Relaxed structures: Im-3m Mo(100) on Pm-3m CuAu3(100)

8 cells of Mo(100) on 5 of CuAu3(100), with [011] along [012]; the film is strained by +0.4% and +0.4% in the plane and −0.2% along its normal. The learned potential PET-MAD placed the film on the substrate, for up to three pairs of terminations. DFT then relaxed up to 6 Å on each side of the interface, with the rest of the substrate held and the rest of the film rigid, and the same atoms of each slab alone.

The interface (Au45Cu15Mo64), relaxed in r2SCAN+rVV10:
124
Lattice="3.9988 7.9975 0 -7.9975 3.9988 0 0 0 35.84" pbc="T T F"
Au 0.001 1.996 6.531
Au -5.997 3.995 6.53
Au -1.999 3.995 6.53
Au -3.998 5.995 6.531
Au 0.001 5.995 6.531
Au -5.997 7.994 6.53
Au -1.999 7.994 6.53
Au 2 7.994 6.53
Au -3.998 9.994 6.531
Au 0.001 9.994 6.531
Cu 0 0.001 8.47
Au -2 1.998 8.511
Cu -3.999 4 8.47
Cu 0 4 8.47
Au -5.998 5.996 8.511
Au -2 5.996 8.511
Au 1.999 5.996 8.511
Cu -3.999 7.999 8.47
Cu 0 7.999 8.47
Au -2 9.995 8.511
Au -3.998 1.999 10.501
Au 0.001 1.999 10.501
Au -5.998 3.998 10.5
Au -1.999 3.998 10.5
Au 2 3.998 10.5
Au -3.998 5.998 10.501
Au 0.001 5.998 10.501
Au -1.999 7.996 10.5
Au 2 7.997 10.5
Au -3.998 9.997 10.501
Cu -0.005 0.015 12.522
Au -2.124 2.013 12.536
Cu -0.072 3.993 12.528
Cu -4.035 4.061 12.5
Au 1.968 5.856 12.517
Au -2.042 5.956 12.538
Au -6.065 6.117 12.543
Cu -3.965 7.987 12.468
Cu -0.03 7.96 12.494
Au -1.881 10.037 12.529
Au -5.898 4.049 14.441
Au 1.896 7.921 14.369
Au -1.947 8.06 14.437
Au -3.985 9.901 14.36
Au -0.098 2.13 14.468
Au -2.252 3.898 14.538
Au 0.024 5.892 14.471
Au -4.163 6.202 14.513
Au -0.096 9.929 15.104
Au 1.92 4.091 15.21
Cu -3.998 11.922 15.917
Au -2.046 6.017 16.181
Au -1.93 1.378 16.713
Au -6.491 5.855 16.757
Cu -0.643 8.008 17.038
Au -4.766 9.766 17.033
Au -5.797 2.967 17.078
Cu -4.098 7.152 17.143
Cu 0.276 5.32 17.152
Cu -2.791 3.828 17.279
Mo -0.027 0.152 18.584
Mo -0.544 2.853 18.615
Mo 1.428 7.226 18.624
Mo -3.781 1.894 18.707
Mo 1.944 3.955 18.655
Mo -4.756 5.037 18.709
Mo -2.73 8.903 18.692
Mo -1.837 5.988 18.756
Mo -5.781 2.992 20.076
Mo -2.791 3.962 20.11
Mo 0.179 5.033 20.116
Mo -3.793 6.973 20.127
Mo -0.795 7.985 20.131
Mo -4.759 9.942 20.075
Mo -1.786 1.01 20.224
Mo -6.752 5.958 20.196
Mo -0.787 3.002 21.729
Mo -7.778 3.968 21.718
Mo -4.778 4.974 21.75
Mo 1.205 6.982 21.722
Mo -5.779 7.984 21.724
Mo -2.794 8.975 21.731
Mo -3.796 1.986 21.752
Mo -1.788 5.985 21.762
Mo -5.79 2.972 23.23
Mo -2.793 3.984 23.244
Mo 0.215 4.976 23.244
Mo -3.788 6.978 23.25
Mo -4.79 9.985 23.233
Mo -1.785 0.977 23.273
Mo -6.787 5.981 23.265
Mo -0.79 7.983 23.251
Mo -3.79 1.979 24.859
Mo -0.791 2.979 24.859
Mo -7.789 3.979 24.859
Mo -4.79 4.978 24.859
Mo -1.791 5.978 24.859
Mo 1.208 6.978 24.859
Mo -5.789 7.978 24.859
Mo -2.79 8.977 24.859
Mo -1.789 0.982 26.386
Mo -5.788 2.981 26.386
Mo -2.789 3.981 26.386
Mo 0.21 4.981 26.386
Mo -6.788 5.98 26.386
Mo -3.788 6.98 26.386
Mo -0.789 7.98 26.386
Mo -4.788 9.979 26.386
Mo -3.787 1.981 28.044
Mo -0.788 2.981 28.044
Mo -7.785 3.981 28.044
Mo -4.786 4.98 28.044
Mo -1.787 5.98 28.044
Mo 1.212 6.98 28.044
Mo -5.786 7.979 28.044
Mo -2.787 8.979 28.044
Mo -1.783 0.984 29.386
Mo -5.782 2.983 29.386
Mo -2.783 3.982 29.386
Mo 0.216 4.982 29.386
Mo -6.782 5.982 29.386
Mo -3.782 6.982 29.386
Mo -0.783 7.981 29.386
Mo -4.782 9.981 29.386

The strained slab of Im-3m Mo(100) alone (Mo64), relaxed in r2SCAN+rVV10:
64
Lattice="3.9988 7.9975 0 -7.9975 3.9988 0 0 0 24" pbc="T T F"
Mo -0.982 3.007 6.718
Mo -5.231 5.126 6.657
Mo -1.962 5.97 6.718
Mo 1.017 7.005 6.718
Mo -5.712 7.846 6.657
Mo -3.233 9.122 6.657
Mo 0.037 9.969 6.718
Mo -3.712 11.846 6.657
Mo -1.994 1 8.047
Mo -2.949 3.976 8.048
Mo 0.005 4.998 8.048
Mo -0.95 7.975 8.047
Mo 0.98 2.01 8.11
Mo -5.924 2.965 8.109
Mo 2.98 6.009 8.11
Mo -3.925 6.964 8.11
Mo -3.961 1.983 9.726
Mo -0.984 2.992 9.726
Mo -7.981 3.992 9.697
Mo -4.961 4.982 9.696
Mo -1.961 5.982 9.726
Mo 1.016 6.991 9.726
Mo -5.982 7.991 9.697
Mo -2.961 8.981 9.697
Mo -1.971 0.988 11.215
Mo -5.972 2.987 11.221
Mo -2.974 3.988 11.214
Mo 0.028 4.987 11.215
Mo -6.971 5.987 11.221
Mo -3.972 6.986 11.221
Mo -0.974 7.987 11.215
Mo -4.971 9.985 11.221
Mo -3.972 1.988 12.827
Mo -0.973 2.987 12.827
Mo -7.971 3.987 12.827
Mo -4.972 4.987 12.827
Mo -1.973 5.986 12.827
Mo 1.026 6.986 12.827
Mo -5.972 7.986 12.827
Mo -2.972 8.986 12.827
Mo -1.971 0.99 14.354
Mo -5.97 2.99 14.354
Mo -2.971 3.989 14.354
Mo 0.028 4.989 14.354
Mo -6.97 5.989 14.354
Mo -3.971 6.988 14.354
Mo -0.971 7.988 14.354
Mo -4.97 9.987 14.354
Mo -3.969 1.989 16.012
Mo -0.97 2.989 16.012
Mo -7.968 3.989 16.012
Mo -4.969 4.988 16.012
Mo -1.969 5.988 16.012
Mo 1.03 6.988 16.012
Mo -5.968 7.987 16.012
Mo -2.969 8.987 16.012
Mo -1.965 0.992 17.354
Mo -5.964 2.991 17.354
Mo -2.965 3.991 17.354
Mo 0.034 4.99 17.354
Mo -6.964 5.99 17.354
Mo -3.965 6.99 17.354
Mo -0.965 7.989 17.354
Mo -4.964 9.989 17.354

The interface (Au45Cu15Mo64), relaxed in r2SCAN+rVV10:
124
Lattice="3.9988 7.9975 0 -7.9975 3.9988 0 0 0 38.4" pbc="T T F"
Au -1.997 1.996 7.67
Au -5.996 5.995 7.67
Au -1.997 5.995 7.67
Au 2.002 5.995 7.67
Au -1.997 9.993 7.67
Cu 0.001 0.002 7.899
Cu -3.998 4 7.899
Cu 0.001 4 7.899
Cu -3.998 7.999 7.899
Cu 0.001 7.999 7.899
Au -4 2 9.728
Au -0.002 2 9.728
Au -5.999 4 9.729
Au -2 4 9.729
Au 1.999 4 9.729
Au -4 5.999 9.728
Au -0.002 5.999 9.728
Au -2 7.998 9.729
Au 1.999 7.998 9.729
Au -4 9.997 9.728
Cu -0.005 0.002 11.729
Au -1.999 2 11.748
Cu -4.003 4.001 11.729
Cu -0.005 4.001 11.729
Au -5.998 5.999 11.748
Au -1.999 5.999 11.748
Au 2 5.999 11.748
Cu -4.003 7.999 11.729
Cu -0.005 7.999 11.729
Au -1.999 9.997 11.748
Au -6.004 4.008 13.75
Au -3.996 6 13.677
Au 2 7.999 13.677
Au -3.99 2.006 13.754
Au 0.027 2.016 13.801
Au -1.984 3.974 13.799
Au 1.984 4.025 13.807
Au -0.023 5.984 13.805
Au -1.992 7.988 13.756
Au -4.01 9.989 13.751
Cu -7.969 3.998 15.728
Cu -3.998 3.974 15.723
Cu -0.008 4.002 15.742
Cu -3.991 8.017 15.728
Cu -0.018 8.003 15.72
Au -2.009 10.002 15.728
Au -1.988 1.792 15.799
Au -5.78 5.996 15.799
Au -2.207 5.984 15.805
Au 2.001 6.218 15.806
Au 1.984 4.076 17.644
Au 0.088 2.014 17.652
Au -3.997 2.109 17.693
Au -1.984 3.912 17.673
Au -6.107 4 17.715
Au -0.076 5.983 17.665
Au -1.877 7.995 17.698
Au -4 9.874 17.723
Au -3.987 6.007 18.332
Au 2.012 8.005 18.332
Mo -1.148 2.204 20.026
Mo -4.789 3.784 20.037
Mo -1.768 5.196 20.021
Mo 1.22 5.788 20.013
Mo -6.182 6.828 20.018
Mo -3.136 8.21 20.048
Mo -0.19 8.836 20.041
Mo -3.76 11.184 20.044
Mo -3.97 6.009 21.396
Mo 2.028 8.008 21.396
Mo -2.964 3.008 21.546
Mo 0.028 4.01 21.526
Mo -6.969 5.012 21.546
Mo -0.969 7.006 21.546
Mo -4.969 9.004 21.545
Mo -1.971 10.009 21.547
Mo -0.977 2.009 23.121
Mo -4.958 4.013 23.123
Mo -1.969 5.016 23.119
Mo 1.039 6.009 23.117
Mo -5.967 7 23.119
Mo -2.977 8.004 23.128
Mo 0.035 8.998 23.125
Mo -3.972 11.016 23.126
Mo -2.967 3.009 24.631
Mo 0.031 4.009 24.632
Mo -6.968 5.01 24.631
Mo -3.968 6.008 24.603
Mo -0.969 7.006 24.631
Mo 2.03 8.007 24.603
Mo -4.969 9.007 24.631
Mo -1.968 10.007 24.639
Mo -0.969 2.009 26.238
Mo -4.968 4.009 26.238
Mo -1.969 5.008 26.238
Mo 1.031 6.008 26.238
Mo -5.967 7.008 26.238
Mo -2.968 8.008 26.238
Mo 0.031 9.007 26.238
Mo -3.968 11.007 26.238
Mo -2.967 3.011 27.765
Mo 0.032 4.011 27.765
Mo -6.965 5.011 27.765
Mo -3.966 6.01 27.765
Mo -0.967 7.01 27.765
Mo 2.032 8.01 27.765
Mo -4.966 9.009 27.765
Mo -1.967 10.009 27.765
Mo -0.966 2.011 29.422
Mo -4.964 4.01 29.422
Mo -1.965 5.01 29.422
Mo 1.034 6.01 29.422
Mo -5.964 7.01 29.422
Mo -2.965 8.009 29.422
Mo 0.034 9.009 29.422
Mo -3.965 11.008 29.422
Mo -2.961 3.013 30.764
Mo 0.039 4.012 30.764
Mo -6.959 5.012 30.764
Mo -3.96 6.012 30.764
Mo -0.961 7.011 30.764
Mo 2.038 8.011 30.764
Mo -4.96 9.011 30.764
Mo -1.961 10.011 30.764
